Relaxed structures from a DFT study of interstitial H near the interface of amorphous Al2O3 on amorphous InGaZn4O7

They can include metastable forms and reference structures, such as a clean host or a free molecule. Learned potentials proposed many of the starting structures, and made any amorphous part.

A periodic cell (Al52Ga11HIn11O155Zn44, charge -1), relaxed in HSE06:
274
Lattice="11 0 0 0 11 0 0 0 25.5228" pbc="T T T"
Zn 0.569 1.374 0.138
O 5.41 3.736 0.231
O 8.617 7.796 0.192
Al 10.582 4.601 0.273
Zn 5.148 8.767 0.415
Ga 6.665 0.532 0.467
Zn 10.637 7.875 0.484
O 7.031 9.761 0.543
Zn 3.316 3.94 0.74
In 7.586 5.89 0.691
O 3.283 8.955 0.73
O 3.151 5.837 1.22
Zn 8.678 2.302 1.388
O 6.043 7.289 1.412
O 3.921 1.817 1.649
O 10.502 1.596 1.796
H 1.992 3.711 1.939
O 7.804 3.979 2.018
O 6.93 1.341 2.082
O 10.673 4.579 2.058
O 0.802 7.632 2.147
In 7.796 8.503 2.113
Zn 1.401 5.753 2.201
In 5.829 3.196 2.278
Zn 4.508 6.588 2.365
Zn 2.376 8.822 2.467
O 8.534 6.6 2.587
Zn 10.732 10.958 2.783
Zn 0.554 2.968 2.996
O 9.57 9.394 2.977
O 1.717 10.648 3.008
Ga 3.094 0.934 3.058
O 4.866 4.877 3.253
In 9.007 4.823 3.576
Zn 10.537 7.729 3.599
O 3.812 7.951 3.605
O 6.997 9.616 3.646
O 4.462 0.021 3.855
Zn 6.379 0.652 3.858
O 2.261 2.304 4.023
O 5.701 2.543 4.318
O 1.96 5.497 4.33
Zn 5.301 8.98 4.4
O 10.332 3.425 4.605
In 3.415 3.917 4.576
Ga 8.694 10.021 4.615
O 10.333 0.17 4.789
Zn 5.814 5.69 4.771
O 0.951 8.414 4.932
O 9.96 6.354 5.013
Zn 2.614 7.307 5.026
Zn 1.131 10.358 5.021
O 7.629 4.992 5.242
O 7.732 0.433 5.381
O 6.386 7.344 5.518
Zn 4.268 0.445 5.74
In 0.429 4.881 5.668
O 8.941 8.659 5.834
Zn 9.47 1.559 5.918
Ga 8.167 6.852 5.866
O 4.666 4.633 6.029
O 2.411 0.162 6.236
In 6.497 3.227 6.152
O 5.134 9.723 6.195
In 10.771 7.986 6.629
O 1.809 3.617 6.669
O 3.252 7.702 6.824
Zn 1.523 1.696 6.88
Zn 6.661 10.8 6.905
O 5.392 1.46 7.002
O 8.239 2.479 7.138
Zn 5.298 8.062 7.142
O 0.568 6.164 7.399
Zn 2.759 9.558 7.469
O 10.75 1.475 7.59
O 8.727 6.888 7.719
O 0.787 9.338 7.733
Zn 4.687 5.11 7.92
O 6.27 4.05 8.158
Zn 2.318 6.8 8.237
Zn 9.729 2.864 8.541
Ga 1.971 3.824 8.516
O 5.604 6.758 8.511
O 6.82 9.731 8.488
Zn 4.243 1.188 8.554
Zn 0.079 10.858 8.651
Zn 7.011 2.374 8.777
Zn 7.32 5.64 8.796
O 2.584 2.132 8.911
Zn 10.258 5.724 8.923
O 3.854 10.303 8.921
O 3.13 5.112 9.094
In 8.346 8.524 9.088
O 8.794 4.479 9.344
O 0.403 4.014 9.424
O 9.52 10.131 9.707
O 5.691 1.433 9.918
O 2.442 7.689 9.901
O 8.575 2.049 10.075
Zn 5.715 10.263 10.092
O 10.485 7.105 10.265
O 1.191 10.985 10.281
O 7.548 7.122 10.389
Zn 5.534 7.3 10.368
In 2.86 9.619 10.676
Ga 8.565 0.371 10.812
In 2.167 1.71 10.979
Ga 8.429 3.691 11.092
Ga 1.117 7.257 11.062
Zn 3.479 5.126 11.185
O 4.777 8.857 11.24
Ga 5.413 2.476 11.389
O 6.615 3.895 11.364
Zn 0.401 4.41 11.383
Zn 10.794 9.975 11.376
O 7.157 10.444 11.41
O 3.721 3.205 11.541
Zn 8.996 6.965 11.692
O 3.503 0.326 11.809
O 9.593 4.946 11.848
O 4.951 6.155 11.923
O 1.199 8.813 12.032
O 1.713 5.765 12.065
O 9.789 0.415 12.171
O 0.726 2.662 12.15
O 9.393 8.642 12.653
Zn 6.467 5.31 12.767
O 8.471 2.651 12.901
Zn 4.723 7.855 12.962
Zn 7.742 9.589 13.028
O 5.628 1.644 13.139
Ga 10.188 1.964 13.099
Al 4.112 0.549 13.416
O 7.982 6.239 13.627
Zn 0.018 8.587 13.676
Zn 9.656 5.304 13.795
O 3.006 7.544 13.888
Zn 4.289 3.269 14.035
Al 2.006 6.08 14.029
Ga 7.11 2.438 14.11
Zn 1.547 2.719 14.147
O 6.312 8.324 14.114
O 2.725 4.447 14.25
O 3.166 1.677 14.267
O 6.167 4.078 14.334
O 0.231 6.691 14.25
O 4.209 10.004 14.339
O 0.168 1.281 14.436
O 10.57 3.786 14.396
O 7.197 10.621 14.626
O 1.225 9.651 14.822
Al 2.84 8.939 14.94
Al 7.539 7.319 14.976
Al 5.764 9.761 15.259
Al 0.353 0.017 15.551
O 7.774 1.889 15.768
O 8.983 7.86 15.855
Al 8.105 0.184 15.986
Al 5.877 4.773 16.049
O 4.338 5.695 16.035
O 1.829 6.015 16.012
O 9.702 10.444 15.963
Al 10.759 3.807 16.112
Al 0.202 6.716 16.068
O 4.569 3.245 16.153
Al 2.964 4.43 16.156
O 1.487 3.268 16.269
O 6.809 6.372 16.25
O 5.308 0.17 16.559
O 10.085 5.451 16.595
O 3.15 8.438 16.588
O 6.279 8.89 16.715
O 7.374 4.16 16.959
Al 9.708 8.98 16.96
O 0.906 0.542 17.052
Al 4.819 1.786 17.109
O 0.309 8.209 17.053
O 9.836 2.897 17.225
Al 3.467 6.489 17.411
Al 1.603 2.004 17.528
Al 7.947 2.555 17.511
Al 8.501 5.398 17.516
O 7.708 10.982 17.721
Al 6.378 7.462 17.809
Al 1.895 8.674 17.826
O 3.05 4.721 17.949
O 3.269 1.541 17.951
Al 6.048 10.241 17.982
O 6.145 2.346 18.202
O 4.971 6.59 18.463
O 7.741 6.609 18.58
O 2.367 7.202 18.609
O 9.465 9.431 18.661
O 2.187 10.05 18.843
O 1.064 2.937 18.92
O 8.777 1.889 19.047
Al 10.168 3.083 19.077
O 9.112 4.569 19.066
O 5.984 8.823 19.104
Al 8.914 0.134 19.223
O 5.062 0.132 19.324
Al 3.303 0.347 19.263
Al 2.459 4.175 19.497
Al 5.692 3.104 19.708
O 6.396 4.699 20.033
O 1.085 5.301 20.046
O 3.902 3.103 20.121
Al 8.145 5.62 20.135
Al 5.142 5.937 20.096
O 0.695 8.424 20.128
Al 9.968 8.489 20.051
O 10.647 0.261 20.272
Al 1.965 6.962 20.31
Al 1.146 10.153 20.427
O 9.346 6.957 20.459
O 7.734 10.833 20.538
O 3.519 5.578 20.637
Al 5.019 8.642 20.575
O 2.428 0.41 20.805
Al 6.087 0.348 20.862
O 10.478 3.049 20.91
O 3.287 8.331 20.944
O 5.878 2.073 21.132
O 5.773 7.15 21.249
Al 0.478 4.403 21.411
O 9.434 9.169 21.603
O 5.276 9.989 21.647
Al 10.714 1.463 21.654
Al 4.258 2.622 21.853
O 2.086 3.783 22.012
O 8.257 5.562 21.987
O 1.774 6.672 22.108
Al 8.999 7.297 22.175
Al 8.402 10.52 22.203
O 0.93 10.038 22.355
O 9.197 1.17 22.498
Al 3.188 5.302 22.461
Al 2.316 0.319 22.605
Al 2.871 8.12 22.684
O 3.929 1.16 22.793
O 4.633 4.087 22.818
O 1.035 1.619 22.906
O 10.657 4.867 22.911
O 6.818 0.333 22.956
Al 5.941 7.208 23.136
O 7.624 7.857 23.075
O 4.117 6.842 23.239
O 10.408 7.519 23.245
Al 8.829 4.603 23.31
O 7.428 3.395 23.4
Al 10.607 9.306 23.402
O 3.246 9.834 23.44
Al 5.058 10.534 23.374
Al 7.851 1.693 23.519
Al 0.747 6.368 23.673
Al 1.618 3.299 23.767
O 8.954 9.959 23.855
O 2.18 5.118 24.014
Al 5.892 4.19 24.103
O 5.747 8.869 24.073
O 1.917 7.867 24.207
O 6.393 5.859 24.293
Al 7.734 8.88 24.561
O 2.959 2.753 24.779
O 0.302 3.186 25.019
Al 2.117 9.526 25.011
O 5.064 0.403 25.051
O 8.971 4.766 25.07
Zn 3.13 6.61 25.06
O 0.294 9.532 25.083
O 8.038 1.491 25.232
O 2.151 0.319 25.364
O 0.289 6.127 25.404
Al 3.609 1.314 25.483

A periodic cell (Al52Ga11HIn11O155Zn44, charge -1), relaxed in HSE06:
274
Lattice="11 0 0 0 11 0 0 0 25.5228" pbc="T T T"
Zn 0.401 1.216 0.042
O 5.656 4.071 0.04
Al 3.843 1.55 0.124
O 8.2 7.505 0.086
Al 10.665 4.448 0.272
Zn 2.038 7.13 0.411
Zn 5.082 8.537 0.383
H 10.503 8.774 0.367
Ga 6.802 0.518 0.503
In 7.245 5.654 0.452
O 7.124 9.751 0.587
O 2.598 0.442 0.704
Zn 10.091 7.269 0.745
O 3.227 8.815 0.827
O 2.99 5.677 1.306
Zn 8.67 2.35 1.434
O 5.966 7.144 1.492
O 4.17 2.177 1.725
O 10.43 1.547 1.817
O 7.782 4.085 2.041
O 6.998 1.378 2.125
O 10.873 4.398 2.054
In 7.749 8.384 2.076
O 1.03 7.463 2.229
In 5.835 3.236 2.352
Zn 4.372 6.498 2.396
Zn 1.428 5.562 2.547
O 9.061 6.71 2.474
Ga 3.015 0.903 2.693
Zn 2.4 8.863 2.697
Zn 10.668 10.887 2.77
O 9.505 9.366 2.986
Zn 0.349 2.742 3.146
O 1.615 10.606 3.104
O 4.869 4.875 3.321
Zn 10.576 7.739 3.548
In 9.031 4.894 3.585
O 6.939 9.491 3.618
O 4.35 0.039 3.664
O 2.203 2.364 3.651
O 3.806 7.861 3.69
Zn 6.281 0.577 3.789
O 5.583 2.51 4.373
O 1.987 5.37 4.445
Zn 5.316 8.849 4.455
O 10.23 3.428 4.636
In 3.466 3.744 4.561
Ga 8.62 9.961 4.6
O 10.248 0.141 4.814
Zn 5.729 5.701 4.869
O 0.942 8.369 4.926
O 9.97 6.3 5.086
Zn 2.597 7.231 5.106
Zn 1.056 10.352 5.066
O 7.592 5.035 5.191
O 7.613 0.36 5.337
Zn 4.175 0.448 5.564
O 6.342 7.339 5.619
In 0.396 4.805 5.744
O 8.906 8.613 5.832
Ga 8.134 6.825 5.922
Zn 9.37 1.442 5.981
O 4.607 4.573 6.064
O 4.989 9.726 6.148
O 2.372 0.173 6.226
In 6.428 3.178 6.178
In 10.747 7.93 6.615
O 1.758 3.515 6.69
O 5.282 1.419 6.949
O 3.247 7.665 6.874
Zn 6.525 10.786 6.874
Zn 1.476 1.603 7.058
O 8.165 2.419 7.142
Zn 5.301 8.128 7.25
O 0.556 6.128 7.44
Zn 2.763 9.548 7.429
O 10.663 1.404 7.636
O 0.768 9.325 7.673
O 8.701 6.863 7.755
Zn 4.654 5.097 7.942
O 6.239 4.026 8.164
Zn 2.293 6.778 8.274
O 6.689 9.607 8.412
Zn 4.205 1.145 8.533
Ga 1.948 3.796 8.53
O 5.574 6.723 8.55
Zn 9.701 2.829 8.567
Zn 0.031 10.77 8.675
Zn 6.984 2.369 8.812
Zn 7.284 5.613 8.839
O 2.534 2.081 8.91
O 3.819 10.267 8.931
Zn 10.227 5.702 8.956
O 3.1 5.076 9.113
In 8.275 8.502 9.101
O 8.765 4.443 9.345
O 0.371 3.972 9.428
O 9.456 10.097 9.7
O 5.656 1.397 9.905
O 2.416 7.661 9.93
O 8.539 2.024 10.083
Zn 5.667 10.23 10.086
O 10.462 7.082 10.291
O 1.153 10.939 10.289
O 7.519 7.095 10.416
Zn 5.497 7.263 10.402
In 2.829 9.585 10.698
Ga 8.543 0.354 10.827
In 2.136 1.664 10.989
Ga 8.408 3.661 11.113
Ga 1.091 7.232 11.091
Zn 3.458 5.086 11.219
O 4.754 8.833 11.257
Ga 5.386 2.444 11.386
O 6.588 3.869 11.351
Zn 0.384 4.38 11.387
Zn 10.75 9.938 11.406
O 7.137 10.394 11.372
O 3.691 3.16 11.5
Zn 8.975 6.957 11.719
O 3.474 0.291 11.83
O 9.577 4.916 11.846
O 4.928 6.125 11.95
O 1.178 8.793 12.049
O 1.694 5.733 12.067
O 9.775 0.414 12.168
O 0.719 2.639 12.157
O 9.388 8.657 12.644
Zn 6.461 5.289 12.769
O 8.456 2.622 12.891
Zn 4.716 7.836 12.99
Zn 7.719 9.577 13.023
O 5.619 1.621 13.134
Ga 10.182 1.958 13.122
Al 4.104 0.518 13.431
O 7.985 6.24 13.605
Zn 0.003 8.588 13.702
Zn 9.649 5.281 13.793
O 2.988 7.531 13.881
Al 1.989 6.059 14.016
Ga 7.11 2.413 14.115
Zn 1.562 2.691 14.148
Zn 4.312 3.246 14.072
O 6.329 8.327 14.111
O 2.738 4.424 14.214
O 0.2 6.676 14.208
O 3.182 1.657 14.291
O 6.195 4.065 14.328
O 0.189 1.245 14.424
O 10.539 3.743 14.392
O 4.214 9.979 14.366
O 7.208 10.636 14.616
O 1.234 9.634 14.842
Al 7.561 7.315 14.97
Al 2.84 8.903 14.969
Al 5.786 9.764 15.267
Al 0.37 0.007 15.571
O 7.794 1.885 15.768
O 9.04 7.837 15.816
O 1.789 5.98 15.94
Al 8.12 0.177 15.992
Al 5.898 4.781 16.047
O 4.347 5.703 15.978
Al 0.174 6.714 16.032
O 9.713 10.428 15.956
O 4.617 3.26 16.143
Al 10.768 3.795 16.108
Al 2.958 4.455 16.118
O 1.498 3.26 16.242
O 6.82 6.379 16.238
O 5.341 0.172 16.563
O 10.094 5.431 16.587
O 3.147 8.367 16.605
O 6.366 8.904 16.708
O 7.404 4.162 16.962
O 0.323 8.182 17.045
Al 9.727 8.963 16.954
O 0.909 0.556 17.069
Al 4.875 1.807 17.099
O 9.849 2.893 17.234
Al 3.534 6.513 17.38
Al 1.635 2.013 17.519
Al 7.979 2.542 17.522
Al 8.54 5.373 17.544
O 7.736 0.014 17.733
Al 6.425 7.468 17.81
O 3.314 1.572 17.904
O 3.065 4.743 17.89
Al 1.885 8.61 17.899
Al 6.093 10.255 17.99
O 6.19 2.366 18.205
O 5.036 6.543 18.418
O 7.805 6.626 18.572
O 2.438 7.14 18.612
O 9.468 9.428 18.642
O 2.325 10.045 18.783
O 1.091 2.974 18.894
O 8.827 1.871 19.072
Al 10.199 3.07 19.089
O 9.145 4.559 19.096
O 5.962 8.828 19.08
Al 3.39 0.375 19.195
Al 8.942 0.112 19.264
O 5.139 0.158 19.33
Al 2.483 4.213 19.433
Al 5.755 3.146 19.71
O 0.769 8.43 19.913
O 3.955 3.215 20.04
Al 10.042 8.491 20.015
O 6.447 4.744 20.062
O 1.144 5.299 20.081
Al 5.163 5.967 20.085
Al 8.213 5.659 20.161
O 10.751 0.205 20.294
Al 2.046 6.981 20.326
Al 1.312 10.123 20.363
O 9.441 6.953 20.459
Al 4.989 8.708 20.566
O 7.785 10.84 20.605
O 2.501 0.56 20.683
O 3.53 5.679 20.668
Al 6.136 0.381 20.904
O 10.537 3.003 20.927
O 3.274 8.393 20.907
O 5.882 2.116 21.131
O 5.77 7.211 21.183
Al 0.576 4.333 21.401
O 9.503 9.144 21.54
Al 10.783 1.4 21.648
O 5.269 10.034 21.696
Al 4.17 2.719 21.778
O 2.187 3.74 22.017
O 8.336 5.638 22.021
O 1.717 6.779 22.158
Al 9.018 7.431 22.162
O 1.451 9.805 22.154
Al 8.523 10.404 22.282
Al 2.455 0.32 22.478
Al 3.249 5.536 22.517
O 9.308 1.081 22.562
O 4.004 1.227 22.719
O 4.649 4.187 22.725
Al 2.645 8.385 22.692
O 1.139 1.543 22.863
O 10.762 4.816 22.912
O 7.548 8.096 22.888
O 6.916 0.307 23.02
Al 5.845 7.381 23.022
O 4.023 7.113 23.177
O 7.562 3.395 23.29
Al 8.951 4.63 23.28
O 10.315 7.464 23.401
Al 5.128 10.659 23.436
Al 7.955 1.678 23.519
Al 0.712 6.324 23.634
Al 1.702 3.22 23.726
O 3.341 10.062 23.704
Al 6.039 4.273 23.784
O 2.245 5.143 24.025
O 6.401 5.96 23.986
O 9.069 9.829 23.994
O 5.757 8.942 24.162
Al 10.739 9.087 24.181
O 1.584 8.209 24.316
Al 7.659 8.857 24.536
O 3.089 2.781 24.729
O 0.665 10.48 24.874
O 0.416 3.072 25.009
O 5.216 0.603 25.076
O 9.04 4.694 25.073
O 8.124 1.544 25.249
Al 2.325 9.897 25.207
O 0.326 6.024 25.416
Zn 3.617 4.499 25.471

A periodic cell (Al52Ga11In11O155Zn44), relaxed in r2SCAN:
273
Lattice="11 0 0 0 11 0 0 0 25.5228" pbc="T T T"
O 2.178 0.288 0.041
Al 3.611 1.32 0.056
Zn 0.531 1.285 0.191
O 5.511 3.792 0.161
Zn 3.56 4.212 0.194
O 8.598 7.778 0.179
Al 10.65 4.56 0.328
Zn 5.169 8.758 0.436
Ga 6.658 0.525 0.497
Zn 10.604 7.883 0.473
O 7.024 9.752 0.576
In 7.59 5.851 0.675
O 3.268 8.792 0.716
O 3.073 5.701 1.289
Zn 8.633 2.305 1.419
O 6.026 7.234 1.424
O 3.936 1.901 1.696
O 10.43 1.554 1.831
O 6.888 1.36 2.112
O 7.775 3.975 2.06
O 10.87 4.478 2.111
O 0.783 7.684 2.131
In 7.779 8.468 2.129
In 5.737 3.195 2.292
Zn 1.367 5.826 2.316
Zn 4.477 6.557 2.383
Zn 2.357 8.853 2.518
O 8.64 6.58 2.551
Zn 10.729 10.901 2.802
Ga 3.047 0.955 3.048
O 9.538 9.381 2.988
O 1.691 10.653 3.024
Zn 0.346 2.816 3.143
O 4.857 4.889 3.293
In 8.948 4.824 3.636
Zn 10.498 7.714 3.595
O 3.788 7.939 3.597
O 6.954 9.6 3.65
O 4.413 0.006 3.814
O 2.16 2.43 3.803
Zn 6.327 0.631 3.854
O 1.933 5.499 4.318
O 5.532 2.523 4.367
Zn 5.263 8.97 4.426
In 3.393 3.892 4.635
Ga 8.657 10.036 4.618
O 10.213 3.39 4.695
O 10.306 0.184 4.797
Zn 5.746 5.754 4.813
O 0.925 8.396 4.907
O 9.933 6.336 5.025
Zn 2.598 7.309 5.041
Zn 1.068 10.339 5.14
O 7.563 5.02 5.27
O 7.683 0.457 5.36
O 6.358 7.391 5.549
Zn 4.303 0.532 5.696
In 0.404 4.878 5.686
O 8.919 8.668 5.827
Zn 9.453 1.599 5.907
Ga 8.133 6.876 5.907
O 4.639 4.672 6.067
O 2.445 0.245 6.169
In 6.46 3.25 6.166
O 5.08 9.77 6.193
O 1.84 3.61 6.617
In 10.752 7.989 6.646
O 3.272 7.729 6.806
Zn 6.655 10.81 6.909
O 5.406 1.472 7.025
Zn 1.53 1.674 6.98
O 8.215 2.488 7.135
Zn 5.352 8.156 7.221
O 0.588 6.175 7.405
Zn 2.823 9.603 7.4
O 10.727 1.507 7.583
O 0.804 9.483 7.552
O 8.746 6.896 7.731
Zn 4.682 5.134 7.952
O 6.25 4.052 8.192
Zn 2.355 6.816 8.21
O 6.768 9.633 8.43
Zn 9.714 2.889 8.528
Ga 1.978 3.853 8.485
O 5.598 6.771 8.522
Zn 4.242 1.198 8.556
Zn 0.06 10.877 8.637
Zn 7.002 2.361 8.77
Zn 7.301 5.637 8.837
O 2.57 2.138 8.862
Zn 10.249 5.733 8.915
O 3.859 10.312 8.908
O 3.12 5.134 9.105
In 8.357 8.519 9.15
O 8.793 4.487 9.332
O 0.403 4.023 9.391
O 9.524 10.159 9.688
O 5.695 1.409 9.915
O 2.388 7.723 9.856
O 8.568 2.055 10.06
Zn 5.7 10.243 10.064
O 10.434 7.156 10.225
O 1.173 10.995 10.257
O 7.526 7.088 10.415
Zn 5.518 7.295 10.379
In 2.847 9.624 10.67
Ga 8.558 0.386 10.814
In 2.156 1.722 10.959
Ga 1.077 7.274 11.031
Ga 8.424 3.694 11.088
Zn 3.463 5.129 11.186
O 4.766 8.856 11.239
O 6.603 3.916 11.332
O 7.174 10.375 11.347
Ga 5.412 2.485 11.369
Zn 0.407 4.412 11.35
Zn 10.791 10.007 11.395
O 3.711 3.206 11.506
Zn 8.981 6.953 11.716
O 3.492 0.33 11.798
O 9.606 4.954 11.825
O 4.933 6.151 11.925
O 1.696 5.78 12.03
O 1.186 8.82 12.023
O 0.724 2.678 12.143
O 9.77 0.431 12.185
O 9.388 8.648 12.637
Zn 6.462 5.317 12.75
O 8.452 2.659 12.869
Zn 4.724 7.851 12.964
Zn 7.731 9.58 13.013
O 5.634 1.636 13.112
Ga 10.181 1.997 13.114
Al 4.119 0.539 13.402
O 7.99 6.233 13.602
Zn 0.005 8.587 13.667
Zn 9.657 5.287 13.776
O 3 7.534 13.862
Zn 4.301 3.273 14.021
Al 1.992 6.075 13.995
Ga 7.106 2.437 14.093
Zn 1.569 2.697 14.124
O 6.319 8.313 14.107
O 2.72 4.438 14.212
O 0.209 6.675 14.213
O 3.19 1.671 14.278
O 6.173 4.084 14.316
O 4.215 9.989 14.323
O 0.2 1.258 14.404
O 10.523 3.738 14.375
O 7.194 10.622 14.602
O 1.226 9.623 14.817
Al 2.847 8.921 14.927
Al 7.559 7.309 14.962
Al 5.768 9.753 15.25
Al 0.36 0 15.533
O 7.781 1.89 15.747
O 9.023 7.835 15.834
O 9.706 10.43 15.946
Al 8.116 0.182 15.961
Al 5.883 4.771 16.04
O 4.343 5.703 16.009
O 1.81 6.007 15.973
Al 0.176 6.709 16.039
O 4.575 3.252 16.135
Al 10.743 3.776 16.095
Al 2.952 4.442 16.125
O 1.481 3.259 16.242
O 6.834 6.364 16.244
O 5.306 0.158 16.548
O 10.081 5.422 16.572
O 3.17 8.415 16.578
O 6.318 8.889 16.709
O 0.908 0.52 17.043
O 7.374 4.146 16.969
Al 9.721 8.97 16.955
Al 4.819 1.786 17.082
O 0.318 8.19 17.055
O 9.839 2.856 17.225
Al 3.497 6.493 17.403
Al 1.602 1.992 17.504
Al 7.945 2.53 17.51
Al 8.504 5.391 17.508
O 7.717 0.008 17.71
Al 6.399 7.457 17.807
Al 1.908 8.651 17.817
O 3.271 1.543 17.931
O 3.052 4.725 17.921
Al 6.057 10.242 17.976
O 6.142 2.331 18.193
O 5 6.561 18.455
O 7.76 6.605 18.581
O 2.402 7.194 18.619
O 9.462 9.426 18.659
O 2.203 10.032 18.831
O 1.074 2.928 18.906
O 8.769 1.898 19.081
Al 10.177 3.075 19.081
O 9.146 4.572 19.065
O 5.978 8.817 19.1
Al 8.917 0.135 19.224
Al 3.309 0.344 19.238
O 5.067 0.127 19.323
Al 2.467 4.16 19.457
Al 5.713 3.102 19.701
O 3.912 3.116 20.106
O 6.428 4.694 20.054
O 1.115 5.283 20.059
Al 8.174 5.609 20.142
Al 5.164 5.931 20.101
O 0.707 8.4 20.13
Al 9.98 8.489 20.051
O 10.661 0.25 20.26
Al 1.994 6.946 20.324
Al 1.164 10.135 20.409
O 9.341 6.968 20.468
O 7.734 10.811 20.544
Al 5.015 8.646 20.579
O 3.543 5.594 20.664
O 2.431 0.418 20.781
Al 6.084 0.346 20.857
O 10.512 3.041 20.926
O 3.279 8.341 20.971
O 5.887 2.074 21.131
O 5.774 7.153 21.256
Al 0.534 4.38 21.428
Al 10.724 1.441 21.649
O 9.485 9.177 21.626
O 5.276 9.989 21.663
Al 4.256 2.632 21.844
O 8.334 5.541 22.019
O 2.138 3.769 22.066
O 1.791 6.636 22.146
Al 9.006 7.29 22.188
Al 8.395 10.495 22.21
O 0.964 10.012 22.341
O 9.215 1.142 22.503
Al 3.232 5.323 22.506
Al 2.341 0.307 22.57
Al 2.867 8.13 22.711
O 3.949 1.15 22.767
O 4.682 4.096 22.814
O 1.047 1.587 22.924
O 6.821 0.332 22.985
O 10.748 4.813 22.97
O 7.619 7.908 23.034
Al 5.939 7.241 23.134
Al 8.92 4.573 23.334
O 4.12 6.88 23.297
O 10.406 7.496 23.276
O 7.512 3.379 23.379
Al 10.607 9.305 23.381
Al 5.062 10.563 23.39
Al 7.885 1.667 23.54
O 3.238 9.856 23.494
Al 0.767 6.361 23.708
Al 1.613 3.241 23.775
O 8.956 9.96 23.873
Al 6.008 4.207 24.013
O 2.276 5.102 24.107
O 5.757 8.889 24.099
O 6.463 5.88 24.248
O 1.867 7.889 24.211
Al 7.726 8.888 24.56
O 2.988 2.694 24.751
Al 2.103 9.544 25.041
O 5.047 0.402 25.094
O 0.363 3.128 25.092
O 9.029 4.704 25.116
O 0.28 9.579 25.084
O 8.035 1.484 25.263
Zn 3.054 6.803 25.251
O 0.304 6.115 25.442
